Relaxed point defects in La2Ni15In11 (Cm)

Each is one defect in a periodic cell, named by the atoms that it adds and removes. Nearby atoms may have rearranged, and its site needn't be the most stable one. Unless it was free, the lattice is the bulk crystal's, which may come from another functional.

One La vacancy (In33La5Ni45, net moment 2.9 μB), relaxed in r2SCAN:
83
Lattice="-6.9975 0 -6.0287 11.247 -6.1864 -6.0889 15.4964 -24.7455 -18.2066" pbc="T T T"
Ni 18.403 -28.807 -27.402
Ni 17.157 -26.893 -25.964
In 15.82 -24.739 -25.005
La 20.668 -27.789 -24.312
In 23.831 -29.147 -23.494
In 17.636 -26.475 -23.417
In 13.368 -24.723 -23.413
Ni 10.611 -24.801 -23.151
Ni 12.109 -22.651 -22.432
Ni 15.901 -24.724 -22.268
Ni 19.345 -26.881 -21.416
In 9.74 -22.971 -21.397
Ni 13.236 -20.686 -21.433
In 21.902 -26.457 -21.31
Ni 18.092 -24.741 -21.188
Ni 11.999 -18.559 -21.152
Ni 16.873 -22.644 -21.079
In 8.216 -20.239 -21.051
Ni 10.767 -20.633 -20.918
In 14.358 -23.041 -20.803
Ni 20.271 -24.709 -20.087
Ni 11.947 -22.604 -19.934
Ni 16.147 -24.819 -19.661
Ni 10.059 -18.556 -19.593
Ni 7.384 -18.576 -19.125
In 12.442 -20.232 -18.97
In 18.173 -23.074 -18.922
La 9.39 -15.485 -18.19
In 18.426 -20.353 -17.365
In 14.315 -18.63 -17.381
In 6.406 -16.826 -17.361
Ni 11.499 -18.582 -17.142
In 8.892 -18.559 -16.96
Ni 12.912 -20.661 -16.361
Ni 12.992 -16.455 -16.426
Ni 6.88 -14.478 -16.39
Ni 16.831 -18.538 -16.195
In 10.69 -16.844 -15.252
Ni 8.1 -16.435 -15.277
Ni 12.952 -18.554 -15.122
In 4.569 -14.134 -15.126
Ni 6.824 -12.379 -15.091
In 15.207 -16.913 -14.963
In 9.152 -14.006 -14.957
Ni 11.675 -14.477 -14.933
Ni 2.956 -12.332 -14.01
Ni 12.907 -16.399 -13.865
Ni 6.887 -14.529 -13.875
Ni 6.824 -10.231 -13.824
Ni 10.983 -12.369 -13.559
Ni 8.262 -12.395 -13.059
In 13.221 -13.99 -12.93
In 5.468 -12.43 -12.852
In 1.083 -10.756 -12.88
La 10.237 -15.449 -12.106
La 4.211 -9.237 -12.114
In 7.289 -10.652 -11.275
In 1.232 -7.904 -11.246
Ni 12.388 -12.396 -11.067
In 3.784 -6.036 -11.023
In 9.781 -12.395 -10.902
Ni 7.817 -8.304 -10.339
Ni -0.495 -6.165 -10.134
Ni 9.012 -10.24 -9.277
Ni 2.937 -8.307 -9.253
In 11.603 -10.663 -9.2
In 5.5 -7.893 -9.18
Ni 1.684 -6.183 -9.068
Ni 7.781 -6.189 -9.044
In 10.047 -7.833 -8.912
In -2.122 -4.55 -8.852
Ni 0.426 -4.088 -8.873
Ni 6.503 -10.263 -8.845
Ni 3.874 -6.176 -7.965
Ni 7.734 -8.343 -7.783
Ni 9.159 -6.248 -7.024
In 6.401 -6.165 -6.827
In 1.968 -4.57 -6.827
In -4.069 -1.624 -6.829
La -0.965 -3.135 -6.039
In 3.949 -6.174 -5.237
Ni 2.647 -4.073 -4.27
Ni 1.343 -2.111 -2.795

One Ni vacancy (In33La6Ni44, net moment 4.4 μB), relaxed in r2SCAN:
83
Lattice="-6.9975 0 -6.0287 11.247 -6.1864 -6.0889 15.4964 -24.7455 -18.2066" pbc="T T T"
Ni 18.421 -28.799 -27.468
Ni 17.141 -26.894 -25.961
In 15.776 -24.746 -24.982
La 20.636 -27.826 -24.287
In 23.705 -29.207 -23.446
In 17.621 -26.476 -23.406
In 13.289 -24.746 -23.3
Ni 10.576 -24.746 -23.169
Ni 12.051 -22.609 -22.441
Ni 15.879 -24.746 -22.26
Ni 19.342 -26.874 -21.399
Ni 13.267 -20.68 -21.385
In 21.921 -26.461 -21.336
In 9.769 -23.012 -21.317
Ni 18.071 -24.746 -21.178
Ni 12.003 -18.559 -21.173
In 14.28 -23.094 -21.003
Ni 16.834 -22.646 -20.98
Ni 10.751 -20.65 -20.974
In 8.201 -20.21 -20.985
Ni 20.279 -24.746 -20.088
Ni 12.005 -22.556 -19.918
Ni 16.099 -24.746 -19.639
Ni 10.056 -18.559 -19.605
Ni 7.346 -18.559 -19.118
In 18.404 -23.126 -18.983
In 12.328 -20.167 -18.977
La 15.453 -21.685 -18.218
La 9.389 -15.479 -18.198
In 18.54 -20.274 -17.363
In 14.289 -18.559 -17.356
In 6.374 -16.828 -17.318
Ni 11.468 -18.559 -17.13
In 8.87 -18.559 -16.964
Ni 12.967 -20.668 -16.419
Ni 12.967 -16.45 -16.419
Ni 6.917 -14.477 -16.405
Ni 16.81 -18.559 -16.22
Ni 8.095 -16.431 -15.31
In 10.674 -16.844 -15.247
In 4.613 -14.098 -15.24
Ni 12.909 -18.559 -15.107
Ni 6.876 -12.373 -15.109
In 15.199 -16.908 -14.956
Ni 11.668 -14.476 -14.933
In 9.134 -14.019 -14.949
Ni 2.971 -12.373 -13.995
Ni 12.891 -16.411 -13.843
Ni 6.837 -14.524 -13.827
Ni 6.837 -10.221 -13.827
Ni 10.979 -12.373 -13.548
Ni 8.3 -12.373 -13.073
In 13.245 -13.992 -12.935
In 5.486 -12.373 -12.888
In 1.081 -10.764 -12.888
La 10.275 -15.452 -12.137
La 4.206 -9.247 -12.129
In 7.293 -10.658 -11.274
In 1.211 -7.911 -11.268
Ni 12.425 -12.373 -11.079
In 9.816 -12.373 -10.913
In 3.733 -6.186 -10.876
Ni 7.801 -8.323 -10.323
Ni -0.502 -6.186 -10.124
Ni 9.017 -10.252 -9.267
Ni 2.925 -8.32 -9.261
In 11.61 -10.648 -9.211
In 5.519 -7.92 -9.199
Ni 1.673 -6.186 -9.038
Ni 6.502 -10.282 -8.857
In 10.031 -7.838 -8.886
In -2.113 -4.54 -8.86
Ni 0.421 -4.083 -8.844
Ni 3.91 -6.186 -7.958
Ni 7.755 -8.375 -7.801
In 6.513 -6.186 -6.98
Ni 9.227 -6.186 -7.003
In 1.998 -4.568 -6.846
In -4.09 -1.62 -6.805
La -0.972 -3.107 -6.048
In 4.011 -6.186 -5.265
Ni 2.668 -4.082 -4.288
Ni 1.338 -2.099 -2.774

One In vacancy (In32La6Ni45, net moment 4.2 μB), relaxed in r2SCAN:
83
Lattice="-6.9975 0 -6.0287 11.247 -6.1864 -6.0889 15.4964 -24.7455 -18.2066" pbc="T T T"
Ni 18.393 -28.764 -27.536
In 20.935 -29.351 -27.155
Ni 17.149 -26.896 -25.975
In 15.818 -24.745 -24.978
La 20.706 -27.786 -24.213
In 23.629 -29.274 -23.485
In 17.63 -26.501 -23.404
In 13.329 -24.745 -23.356
Ni 10.528 -24.745 -23.103
Ni 11.982 -22.644 -22.401
Ni 15.893 -24.745 -22.256
Ni 19.341 -26.882 -21.382
Ni 13.27 -20.681 -21.417
In 21.925 -26.438 -21.315
Ni 18.075 -24.745 -21.166
Ni 11.986 -18.559 -21.189
In 14.291 -23.082 -20.995
Ni 16.832 -22.65 -20.979
Ni 10.74 -20.712 -20.982
In 8.207 -20.209 -20.966
Ni 20.281 -24.745 -20.05
Ni 11.982 -22.606 -19.896
Ni 16.099 -24.745 -19.6
Ni 10.067 -18.559 -19.611
Ni 7.348 -18.559 -19.106
In 18.377 -23.137 -18.963
In 12.349 -20.175 -19.012
La 15.465 -21.701 -18.131
La 9.459 -15.519 -18.124
In 18.54 -20.288 -17.368
In 14.285 -18.559 -17.371
In 6.383 -16.804 -17.315
Ni 11.455 -18.559 -17.161
In 8.854 -18.559 -16.936
Ni 12.934 -20.678 -16.453
Ni 12.934 -16.44 -16.453
Ni 6.979 -14.436 -16.462
Ni 16.804 -18.559 -16.228
Ni 8.094 -16.422 -15.293
In 4.638 -14.099 -15.261
In 10.678 -16.866 -15.226
Ni 12.919 -18.559 -15.132
Ni 6.925 -12.373 -15.146
Ni 11.677 -14.483 -14.952
In 15.205 -16.909 -14.937
In 9.134 -14.009 -14.936
Ni 2.978 -12.373 -14.028
Ni 12.899 -16.408 -13.858
Ni 6.838 -14.532 -13.848
Ni 6.838 -10.214 -13.848
Ni 11.008 -12.373 -13.579
Ni 8.298 -12.373 -13.059
In 13.287 -13.987 -12.973
In 5.5 -12.373 -12.908
In 1.102 -10.757 -12.923
La 10.272 -15.448 -12.147
La 4.218 -9.23 -12.042
In 7.293 -10.643 -11.279
In 1.135 -7.844 -11.307
Ni 12.492 -12.373 -11.114
In 9.846 -12.373 -10.93
In 3.694 -6.186 -10.881
Ni 7.732 -8.288 -10.283
Ni -0.492 -6.186 -10.077
Ni 9.02 -10.25 -9.3
Ni 2.896 -8.354 -9.33
In 11.636 -10.646 -9.232
Ni 1.715 -6.186 -9.039
Ni 7.657 -6.186 -8.958
Ni 6.49 -10.22 -8.865
In 5.439 -7.767 -8.949
In 10.041 -7.85 -8.877
Ni 0.43 -4.076 -8.863
In -2.113 -4.55 -8.847
Ni 7.733 -8.325 -7.779
Ni 9.153 -6.186 -7.04
In 2.04 -4.572 -6.884
Ni 6.547 -6.186 -6.78
In -4.117 -1.609 -6.785
La -0.975 -3.111 -6.058
In 4.188 -6.186 -5.409
Ni 2.729 -4.123 -4.344
Ni 1.336 -2.095 -2.773
